Relaxed structures: I41/amd TiO2(112) on P4bm Ba2TiSi2O8(100)

3 cells of TiO2(112) on 2 of Ba2TiSi2O8(100), with [1-10] along [001]; the film is strained by +4.2% and −3.7% in the plane and +0.2% along its normal. The learned potential PET-MAD placed the film on the substrate, for up to three pairs of terminations. DFT then relaxed up to 6 Å on each side of the interface, with the rest of the substrate held and the rest of the film rigid, and the same atoms of each slab alone.

The interface (20 Ba, 176 O, 20 Si and 58 Ti atoms), relaxed in r2SCAN+rVV10:
274
Lattice="5.1564 0 0 0 17.0687 0 0 0 56" pbc="T T F"
O 2.986 4.751 7.496
O 2.986 13.286 7.496
Ba 5.014 3.492 8.236
Ba 5.014 12.027 8.236
Si 2.449 5.61 8.722
Si 2.449 14.144 8.722
O 0.863 5.601 8.921
O 0.863 14.136 8.921
O 3.02 7.144 9.003
O 3.02 15.678 9.003
Ti 2.59 0.077 10.078
O 3.157 1.969 10.076
O 3.089 4.696 10.066
Ti 2.59 8.612 10.078
O 3.157 10.504 10.076
O 3.089 13.23 10.066
O 0.936 0.11 10.36
O 0.936 8.645 10.36
O 0.938 3.299 10.84
Si 2.534 3.327 10.839
O 0.938 11.833 10.84
Si 2.534 11.861 10.839
Ba 0.015 5.88 11.327
Ba 0.015 14.414 11.327
O 3.285 7.959 11.694
O 3.285 16.494 11.694
O 3.176 3.444 12.342
O 3.176 11.978 12.342
Ba 0.011 1.587 12.643
Ba 0.011 10.121 12.643
Si 2.621 7.442 13.102
Si 2.621 15.976 13.102
O 1.043 7.458 13.155
O 1.043 15.992 13.155
O 3.326 6.033 13.487
O 3.326 14.568 13.487
O 3.251 0 14.146
O 1.063 4.267 14.146
Ti 2.764 4.267 14.146
O 3.251 8.534 14.146
O 1.063 12.802 14.146
Ti 2.764 12.802 14.146
O 3.326 2.501 14.805
O 3.326 11.036 14.805
O 1.052 1.073 15.22
Si 2.644 1.093 15.239
O 1.052 9.608 15.22
Si 2.644 9.627 15.239
Ba 5.144 7.056 15.624
Ba 5.144 15.591 15.624
O 3.326 4.926 15.912
O 3.326 13.461 15.912
O 3.326 0.659 16.647
O 3.326 9.194 16.647
Ba 5.144 2.789 16.935
Ba 5.144 11.323 16.935
O 1.052 5.341 17.34
Si 2.644 5.36 17.32
O 1.052 13.875 17.34
Si 2.644 13.895 17.32
O 3.326 6.768 17.754
O 3.326 15.303 17.754
O 1.063 0 18.413
Ti 2.764 0 18.413
O 3.251 4.267 18.413
O 1.063 8.534 18.413
Ti 2.764 8.534 18.413
O 3.251 12.802 18.413
O 3.326 1.766 19.073
O 3.326 10.3 19.073
O 1.052 3.194 19.487
Si 2.644 3.174 19.506
O 1.052 11.728 19.487
Si 2.644 11.709 19.506
Ba 5.144 5.745 19.891
Ba 5.144 14.28 19.891
O 3.326 7.875 20.179
O 3.326 16.41 20.179
O 3.326 3.608 20.914
O 3.326 12.142 20.914
Ba 5.144 1.478 21.202
Ba 5.144 10.012 21.202
Si 2.644 7.441 21.587
O 1.052 7.461 21.607
O 1.052 15.995 21.607
Si 2.644 15.976 21.587
O 3.326 6.033 22.021
O 3.326 14.568 22.021
O 3.251 0 22.68
O 1.063 4.267 22.68
Ti 2.764 4.267 22.68
O 3.251 8.534 22.68
O 1.063 12.802 22.68
Ti 2.764 12.802 22.68
O 3.326 2.501 23.34
O 3.326 11.036 23.34
O 1.032 1.085 23.703
Si 2.614 1.106 23.721
O 1.017 9.628 23.656
Si 2.596 9.633 23.711
Ba 5.144 15.537 24.137
Ba 0.016 6.941 24.151
O 3.267 5.028 24.501
O 3.274 13.506 24.518
O 3.276 0.572 25.126
O 3.228 9.123 25.133
Ba 5.053 11.244 25.459
Ba 0.057 2.563 25.73
O 0.966 13.823 25.834
O 1.008 5.151 25.905
Si 2.599 5.205 25.976
Si 2.55 13.755 25.96
O 0.866 8.386 26.457
O 0.935 17.001 26.516
O 3.159 15.157 26.638
O 3.118 6.629 26.68
Ti 2.518 8.501 26.747
Ti 2.604 17.02 26.751
O 3.256 4.003 26.941
O 3.047 12.539 26.983
O 3.154 1.443 27.722
O 2.906 10.014 27.764
O 0.711 11.615 27.757
O 1.128 3.132 28.123
Si 2.25 11.484 28.119
Si 2.696 2.961 28.214
Ba 5.109 5.527 28.346
Ba 5.082 14.026 28.297
O 3.59 3.429 29.49
O 2.551 12.148 29.567
O 5.103 1.238 30.212
O 1.046 15.67 30.245
O 0.214 7.217 30.334
O 1.327 9.975 30.295
O 0.844 4.458 30.52
O 0.031 12.959 30.595
Ti 4.944 2.93 30.873
Ti 1.425 11.67 31.092
Ti 1.067 0.208 31.264
Ti 0.32 8.818 31.307
Ti 1.156 5.978 31.568
Ti 0.353 14.459 31.596
O 1.24 2.13 32.095
O 1.824 13.668 32.109
O 0.108 10.746 32.232
O 2.659 0.121 32.429
O 3.866 3.058 32.422
O 2.818 5.858 32.442
O 1.415 7.922 32.372
O 0.062 16.394 32.417
O 3.948 8.655 32.533
O 2.648 11.464 32.593
O 0.204 5.365 32.839
O 4.195 14.26 32.937
Ti 2.497 1.878 33.405
Ti 3.982 10.372 33.472
Ti 3.822 4.697 33.626
Ti 2.753 7.613 33.679
Ti 2.769 13.193 33.662
Ti 3.791 16.16 33.684
O 2.483 3.616 34.43
O 3.868 0.798 34.508
O 2.468 15.064 34.466
O 2.698 9.271 34.585
O 3.94 12.089 34.574
O 3.798 6.419 34.658
O 1.318 1.538 34.896
O 1.306 7.256 34.946
O 0.078 10.089 34.936
O 1.379 12.939 34.963
O 5.033 4.33 35.114
O 5.065 15.779 35.083
Ti 0.064 0.478 35.92
Ti 1.3 3.322 35.921
Ti 0.064 6.168 35.92
Ti 1.3 9.012 35.921
Ti 0.064 11.857 35.92
Ti 1.3 14.701 35.921
O 0.006 2.246 36.871
O 1.357 5.092 36.869
O 0.006 7.935 36.871
O 1.357 10.782 36.869
O 0.006 13.625 36.871
O 1.357 16.472 36.869
O 3.935 0.186 37.311
O 2.582 3.028 37.314
O 3.935 5.876 37.311
O 2.582 8.718 37.314
O 3.935 11.565 37.311
O 2.582 14.408 37.314
Ti 3.878 1.955 38.259
Ti 2.642 4.8 38.258
Ti 3.878 7.644 38.259
Ti 2.642 10.49 38.258
Ti 3.878 13.334 38.259
Ti 2.642 16.179 38.258
O 2.584 0.878 39.208
O 3.935 3.725 39.206
O 2.584 6.568 39.208
O 3.935 9.414 39.206
O 2.584 12.257 39.208
O 3.935 15.104 39.206
O 1.357 4.508 39.649
O 1.357 10.198 39.649
O 1.357 15.887 39.649
O 0.004 1.661 39.651
O 0.004 7.35 39.651
O 0.004 13.04 39.651
Ti 1.3 0.587 40.596
Ti 0.064 3.433 40.595
Ti 1.3 6.277 40.596
Ti 0.064 9.122 40.595
Ti 1.3 11.966 40.596
Ti 0.064 14.812 40.595
O 1.357 2.357 41.543
O 0.006 5.2 41.545
O 1.357 8.047 41.543
O 0.006 10.89 41.545
O 1.357 13.736 41.543
O 0.006 16.579 41.545
O 2.582 0.293 41.988
O 3.935 3.14 41.986
O 2.582 5.983 41.988
O 3.935 8.83 41.986
O 2.582 11.672 41.988
O 3.935 14.52 41.986
Ti 2.642 2.065 42.932
Ti 3.878 4.909 42.933
Ti 2.642 7.754 42.932
Ti 3.878 10.598 42.933
Ti 2.642 13.444 42.932
Ti 3.878 16.288 42.933
O 3.97 0.986 43.86
O 2.547 3.83 43.857
O 3.97 6.676 43.86
O 2.547 9.52 43.857
O 3.97 12.366 43.86
O 2.547 15.209 43.857
O 1.391 1.741 44.321
O 5.123 4.584 44.326
O 1.391 7.431 44.321
O 5.123 10.274 44.326
O 1.391 13.12 44.321
O 5.123 15.963 44.326
Ti 0.147 0.679 45.242
Ti 1.217 3.522 45.24
Ti 0.147 6.368 45.242
Ti 1.217 9.211 45.24
Ti 0.147 12.058 45.242
Ti 1.217 14.901 45.24
O 5.077 2.41 46.182
O 1.445 5.256 46.18
O 5.077 8.1 46.182
O 1.445 10.946 46.18
O 5.077 13.79 46.182
O 1.445 16.636 46.18
O 4.089 0.23 46.632
O 2.435 3.075 46.625
O 4.089 5.92 46.632
O 2.435 8.765 46.625
O 4.089 11.609 46.632
O 2.435 14.454 46.625
Ti 2.866 5.024 47.548
Ti 2.866 10.714 47.548
Ti 2.866 16.404 47.548
Ti 3.651 2.18 47.551
Ti 3.651 7.869 47.551
Ti 3.651 13.559 47.551
O 2.636 0.864 48.5
O 3.874 3.709 48.503
O 2.636 6.554 48.5
O 3.874 9.398 48.503
O 2.636 12.243 48.5
O 3.874 15.088 48.503

The strained slab of I41/amd TiO2(112) alone (96 O and 48 Ti atoms), relaxed in r2SCAN+rVV10:
144
Lattice="5.1564 0 0 0 17.0687 0 0 0 32" pbc="T T F"
O 0.055 1.634 6.917
O 1.283 4.479 6.916
O 0.058 7.324 6.917
O 1.285 10.168 6.918
O 0.055 13.013 6.918
O 1.285 15.858 6.917
Ti 1.072 0.326 7.859
Ti 0.268 3.171 7.859
Ti 1.073 6.016 7.859
Ti 0.268 8.861 7.859
Ti 1.072 11.705 7.859
Ti 0.269 14.55 7.859
O 1.474 2.283 8.801
O 5.025 5.127 8.804
O 1.47 7.973 8.805
O 5.022 10.818 8.802
O 1.475 13.662 8.801
O 5.022 16.507 8.801
O 2.504 0.103 9.222
O 3.991 2.948 9.222
O 2.507 5.794 9.219
O 3.989 8.638 9.22
O 2.504 11.481 9.223
O 3.993 14.326 9.223
Ti 2.7 1.817 10.176
Ti 3.797 4.662 10.177
Ti 2.7 7.507 10.176
Ti 3.797 10.351 10.177
Ti 2.7 13.196 10.177
Ti 3.797 16.041 10.177
O 3.942 0.765 11.109
O 2.555 3.61 11.109
O 3.941 6.454 11.109
O 2.558 9.298 11.112
O 3.941 12.144 11.109
O 2.555 14.989 11.11
O 1.367 1.53 11.552
O 5.129 4.373 11.553
O 1.366 7.219 11.552
O 5.131 10.064 11.551
O 1.366 12.909 11.552
O 5.13 15.753 11.552
Ti 0.053 0.452 12.493
Ti 1.289 3.296 12.494
Ti 0.053 6.142 12.493
Ti 1.289 8.986 12.494
Ti 0.053 11.832 12.493
Ti 1.289 14.676 12.494
O 5.151 2.22 13.443
O 1.346 5.067 13.441
O 5.151 7.91 13.443
O 1.346 10.756 13.441
O 5.151 13.599 13.443
O 1.346 16.446 13.441
O 3.924 0.16 13.884
O 2.571 3.003 13.887
O 3.924 5.85 13.884
O 2.571 8.692 13.887
O 3.924 11.539 13.884
O 2.571 14.382 13.887
Ti 3.867 1.929 14.831
Ti 2.631 4.774 14.83
Ti 3.867 7.618 14.831
Ti 2.631 10.464 14.83
Ti 3.867 13.308 14.831
Ti 2.631 16.154 14.83
O 2.573 0.852 15.78
O 3.924 3.699 15.778
O 2.573 6.542 15.78
O 3.924 9.389 15.778
O 2.573 12.231 15.78
O 3.924 15.078 15.778
O 5.149 1.635 16.224
O 1.345 4.482 16.221
O 5.149 7.325 16.224
O 1.345 10.172 16.221
O 5.149 13.014 16.224
O 1.345 15.861 16.221
Ti 1.289 0.561 17.168
Ti 0.053 3.407 17.167
Ti 1.289 6.251 17.168
Ti 0.053 9.096 17.167
Ti 1.289 11.94 17.168
Ti 0.053 14.786 17.167
O 1.346 2.331 18.116
O 5.151 5.174 18.118
O 1.346 8.021 18.116
O 5.151 10.864 18.118
O 1.346 13.71 18.116
O 5.151 16.553 18.118
O 2.571 0.267 18.561
O 3.924 3.115 18.558
O 2.571 5.957 18.561
O 3.924 8.804 18.558
O 2.571 11.647 18.561
O 3.924 14.494 18.558
Ti 2.631 2.039 19.505
Ti 3.867 4.883 19.506
Ti 2.631 7.729 19.505
Ti 3.867 10.573 19.506
Ti 2.631 13.418 19.505
Ti 3.867 16.262 19.506
O 3.959 0.961 20.433
O 2.535 3.804 20.43
O 3.959 6.65 20.433
O 2.535 9.494 20.43
O 3.959 12.34 20.433
O 2.535 15.183 20.43
O 1.38 1.715 20.893
O 5.112 4.558 20.899
O 1.38 7.405 20.893
O 5.112 10.248 20.899
O 1.38 13.094 20.893
O 5.112 15.937 20.899
Ti 0.136 0.653 21.815
Ti 1.206 3.496 21.813
Ti 0.136 6.343 21.815
Ti 1.206 9.186 21.813
Ti 0.136 12.032 21.815
Ti 1.206 14.875 21.813
O 5.066 2.384 22.754
O 1.434 5.231 22.752
O 5.066 8.074 22.754
O 1.434 10.92 22.752
O 5.066 13.764 22.754
O 1.434 16.61 22.752
O 4.078 0.204 23.205
O 2.424 3.049 23.198
O 4.078 5.894 23.205
O 2.424 8.739 23.198
O 4.078 11.583 23.205
O 2.424 14.428 23.198
Ti 3.64 2.154 24.124
Ti 2.855 4.999 24.12
Ti 3.64 7.843 24.124
Ti 2.855 10.688 24.12
Ti 3.64 13.533 24.124
Ti 2.855 16.378 24.12
O 2.625 0.838 25.072
O 3.863 3.683 25.076
O 2.625 6.528 25.072
O 3.863 9.373 25.076
O 2.625 12.217 25.072
O 3.863 15.062 25.076
